Crystal record: Hf2Te3Se5 (Pm)

This crystal was modelled from HfTe4 (P4/mcc; itself a constructed crystal) by replacing 62.5% of the Te by Se in an ordered pattern.

We optimised the atoms and lattice with plane-wave r2SCAN in our DFT code, keeping the symmetry. For comparison we relaxed it with the hybrid HSE06 (our DFT code) and PBEsol (our DFT code).

Computing times, on virtual CPUs of a shared AMD EPYC server
Method | k-points | One run
r2SCAN (our DFT code) | 5×5×4 | 2.2 min on 1 CPU
r2SCAN (GPAW) | 5×5×4 | not given
PBEsol (our DFT code) | 5×5×4 | 80 s on 1 CPU
r2SCAN+SOC (our DFT code) | 5×5×4 | 1.7 min on 4 CPUs
r2SCAN-L (VASP) | 5×5×4 | not given
HSE06 (our DFT code) | 5×5×4 | 1.7 min on 6 CPUs
HISS (our DFT code) | 5×5×4 | 91 s on 6 CPUs
One run is the wall time to compute the 10-atom cell from scratch, at fixed geometry with those k-points, plus any analysis of its bands, orbitals and charges, which differs between methods.

HSE06 tends to make a metal's bands too wide and its moments too large, so a GGA is often nearer to measurement. The density of states is a broadened average over interpolated bands, and can be 20% or more from the value at the Fermi level itself.

data_Hf2Te3Se5
_symmetry_space_group_name_H-M 'Pm'
_symmetry_Int_Tables_number 6
_cell_length_a 6.152
_cell_length_b 7.1
_cell_length_c 6.367
_cell_angle_alpha 90
_cell_angle_beta 91.28
_cell_angle_gamma 90
loop_
_atom_site_label
_atom_site_fract_x
_atom_site_fract_y
_atom_site_fract_z
Se1 0.3122 0 0.858
Se2 0.6643 0 0.088
Se3 0.1259 0 0.3119
Te1 0.8609 0 0.6368
Se4 0.6778 0.5 0.894
Te2 0.3426 0.5 0.1608
Te3 0.8779 0.5 0.3587
Se5 0.1423 0.5 0.6976
Hf1 0.998 0.2475 0.9971

Property | Method and value
Formation energy (eV/atom) | r2SCAN gives −0.753, HSE06 gives −0.757, PBEsol gives −0.684
Volume per atom (Å³) | r2SCAN gives 27.81, HSE06 gives 27.37, PBEsol gives 26.23
Bulk modulus (GPa) | r2SCAN gives 36, PBEsol gives 32
Density of states within 0.4 eV of E_F (states/eV per atom) | r2SCAN gives 0.14, HSE06 gives 0.09, PBEsol gives 0.22
Shear modulus (GPa) | r2SCAN gives 28, PBEsol gives 29

It has no band gap in r2SCAN, and the states at the Fermi level are mainly Hf d, Se p and Te p. It has none in HSE06 or HISS either.

At 0 K, PBEsol finds no imaginary vibration at the zone centre.